Relaxed structures from a DFT study of CH3CH2CH2C adsorbed on Al/Sc-terminated Al3Sc(111)

They can include metastable forms and reference structures, such as a clean host or a free molecule. Learned potentials proposed many of the starting structures, and made any amorphous part.

A slab (Al48C4H7Sc16), relaxed in rev-vdW-DF2 with the first 32 atoms held:
75
Lattice="11.5808 0 0 -5.7904 10.0292 0 0 0 25" pbc="T T F"
Sc 0 0 6
Al 2.895 0 6
Sc 5.79 0 6
Al 8.686 0 6
Al -1.448 2.507 6
Al 1.448 2.507 6
Al 4.343 2.507 6
Al 7.238 2.507 6
Sc -2.895 5.015 6
Al 0 5.015 6
Sc 2.895 5.015 6
Al 5.79 5.015 6
Al -4.343 7.522 6
Al -1.448 7.522 6
Al 1.448 7.522 6
Al 4.343 7.522 6
Al 1.448 0.836 8.364
Al 4.343 0.836 8.364
Al 7.238 0.836 8.364
Al 10.133 0.836 8.364
Sc 0 3.343 8.364
Al 2.895 3.343 8.364
Sc 5.79 3.343 8.364
Al 8.686 3.343 8.364
Al -1.448 5.85 8.364
Al 1.448 5.85 8.364
Al 4.343 5.85 8.364
Al 7.238 5.85 8.364
Sc -2.895 8.358 8.364
Al 0 8.358 8.364
Sc 2.895 8.358 8.364
Al 5.79 8.358 8.364
Sc 2.88 1.667 10.703
Al 7.215 4.166 10.746
Al -2.899 6.709 10.748
Sc -0.015 6.683 10.704
Al -4.332 9.187 10.745
Al -0.003 1.719 10.77
Al 5.778 1.698 10.761
Sc 8.674 1.671 10.764
Al -1.418 4.166 10.758
Al 1.428 4.173 10.778
Al 4.367 4.178 10.801
Al 2.902 6.724 10.805
Sc 5.791 6.69 10.764
Al -1.495 9.172 10.761
Al 1.457 9.182 10.752
Al 4.309 9.185 10.751
Sc -0.003 0.01 13.034
Sc 5.78 0.004 13.042
Sc -2.895 5.016 13.037
Sc 2.902 5.029 13.146
Al 4.334 2.457 13.157
Al 7.192 2.542 13.244
Al -0.031 4.982 13.244
Al -4.3 7.56 13.166
Al 1.388 7.564 13.153
Al 2.898 9.973 13.248
Al -1.427 2.531 13.266
Al 1.418 2.504 13.265
Al -1.474 7.533 13.258
Al -2.913 10.008 13.266
Al 5.854 5.016 13.425
Al 4.381 7.587 13.427
C 4.432 5.904 14.454
H 2.618 4.891 15.248
C 3.588 5.427 15.591
H 4.705 3.616 15.961
H 3.169 6.273 16.167
C 4.251 4.431 16.554
H 2.466 3.296 17.07
H 5.084 4.949 17.059
C 3.274 3.852 17.572
H 2.808 4.647 18.175
H 3.778 3.16 18.262

A slab (Al48C4H7Sc16), relaxed in rev-vdW-DF2 with the first 32 atoms held:
75
Lattice="11.5808 0 0 -5.7904 10.0292 0 0 0 25" pbc="T T F"
Sc 0 0 6
Al 2.895 0 6
Sc 5.79 0 6
Al 8.686 0 6
Al -1.448 2.507 6
Al 1.448 2.507 6
Al 4.343 2.507 6
Al 7.238 2.507 6
Sc -2.895 5.015 6
Al 0 5.015 6
Sc 2.895 5.015 6
Al 5.79 5.015 6
Al -4.343 7.522 6
Al -1.448 7.522 6
Al 1.448 7.522 6
Al 4.343 7.522 6
Al 1.448 0.836 8.364
Al 4.343 0.836 8.364
Al 7.238 0.836 8.364
Al 10.133 0.836 8.364
Sc 0 3.343 8.364
Al 2.895 3.343 8.364
Sc 5.79 3.343 8.364
Al 8.686 3.343 8.364
Al -1.448 5.85 8.364
Al 1.448 5.85 8.364
Al 4.343 5.85 8.364
Al 7.238 5.85 8.364
Sc -2.895 8.358 8.364
Al 0 8.358 8.364
Sc 2.895 8.358 8.364
Al 5.79 8.358 8.364
Sc 2.892 1.686 10.704
Sc 8.682 1.686 10.703
Al 4.354 4.172 10.745
Al 7.217 4.17 10.748
Al -2.897 6.712 10.746
Al 2.885 6.719 10.749
Al -0.005 1.691 10.78
Al 5.786 1.722 10.761
Al -1.421 4.16 10.759
Al 1.406 4.158 10.77
Sc -0.006 6.697 10.764
Sc 5.787 6.682 10.759
Al -4.33 9.173 10.804
Al -1.479 9.191 10.764
Al 1.461 9.191 10.751
Al 4.315 9.169 10.807
Sc 5.784 0.007 13.043
Sc -2.894 5.012 13.036
Sc 2.887 5.015 13.034
Al 8.619 0.032 13.149
Al 2.935 0.033 13.164
Al -1.434 2.55 13.25
Al 5.779 4.96 13.165
Al -1.497 7.544 13.247
Al 1.501 7.549 13.245
Sc 5.781 10.019 13.155
Al 1.436 2.539 13.262
Al 4.354 2.535 13.265
Al 7.216 2.525 13.258
Al -0.009 4.987 13.266
Al -4.307 7.466 13.405
Al 4.311 7.46 13.414
C 5.803 8.247 14.442
H -0.048 0.276 15.277
C 5.79 9.195 15.599
H 3.672 9.113 16.023
H -4.835 9.163 16.156
H 4.626 6.849 16.62
C 4.62 9.025 16.584
C 4.67 7.692 17.325
H 4.637 9.861 17.305
H 5.604 7.596 17.901
H 3.829 7.598 18.027

A slab (Al48C4H7Sc16), relaxed in rev-vdW-DF2 with the first 32 atoms held:
75
Lattice="11.5808 0 0 -5.7904 10.0292 0 0 0 25" pbc="T T F"
Sc 0 0 6
Al 2.895 0 6
Sc 5.79 0 6
Al 8.686 0 6
Al -1.448 2.507 6
Al 1.448 2.507 6
Al 4.343 2.507 6
Al 7.238 2.507 6
Sc -2.895 5.015 6
Al 0 5.015 6
Sc 2.895 5.015 6
Al 5.79 5.015 6
Al -4.343 7.522 6
Al -1.448 7.522 6
Al 1.448 7.522 6
Al 4.343 7.522 6
Al 1.448 0.836 8.364
Al 4.343 0.836 8.364
Al 7.238 0.836 8.364
Al 10.133 0.836 8.364
Sc 0 3.343 8.364
Al 2.895 3.343 8.364
Sc 5.79 3.343 8.364
Al 8.686 3.343 8.364
Al -1.448 5.85 8.364
Al 1.448 5.85 8.364
Al 4.343 5.85 8.364
Al 7.238 5.85 8.364
Sc -2.895 8.358 8.364
Al 0 8.358 8.364
Sc 2.895 8.358 8.364
Al 5.79 8.358 8.364
Sc 2.902 1.681 10.72
Sc 8.689 1.661 10.749
Sc -0.016 6.684 10.703
Sc 5.78 6.703 10.747
Al 4.308 9.18 10.75
Al 0.004 1.69 10.766
Al 5.796 1.704 10.775
Al -1.431 4.172 10.753
Al 1.405 4.157 10.774
Al 4.367 4.178 10.769
Al 7.203 4.164 10.778
Al -2.899 6.713 10.755
Al 2.877 6.725 10.771
Al -4.332 9.198 10.762
Al -1.494 9.176 10.781
Al 1.462 9.168 10.768
Al -1.404 2.602 13.144
Sc -2.895 5.022 13.058
Sc 2.881 5.001 13.054
Al -4.242 7.533 13.147
Sc -0.016 10.028 13.061
Sc 5.719 10.001 13.146
Al 1.434 2.53 13.246
Al -0.002 4.999 13.246
Al 1.429 7.519 13.234
Al -2.896 10.009 13.25
Al 8.611 0.005 13.265
Al 4.351 2.522 13.274
Al 7.217 2.508 13.279
Al 5.767 4.991 13.261
Al 4.306 7.447 13.259
Al -1.458 7.532 13.256
C 4.259 9.118 14.405
H -0.024 1.024 15.813
C 3.884 8.911 15.865
H 2.87 8.476 15.98
H 9.068 0.926 16.244
H 4.576 8.173 16.32
C 9.746 0.177 16.694
C -0.427 0.751 16.805
H 0.266 0.021 17.253
H -0.407 1.664 17.419
H 3.563 9.995 17.704
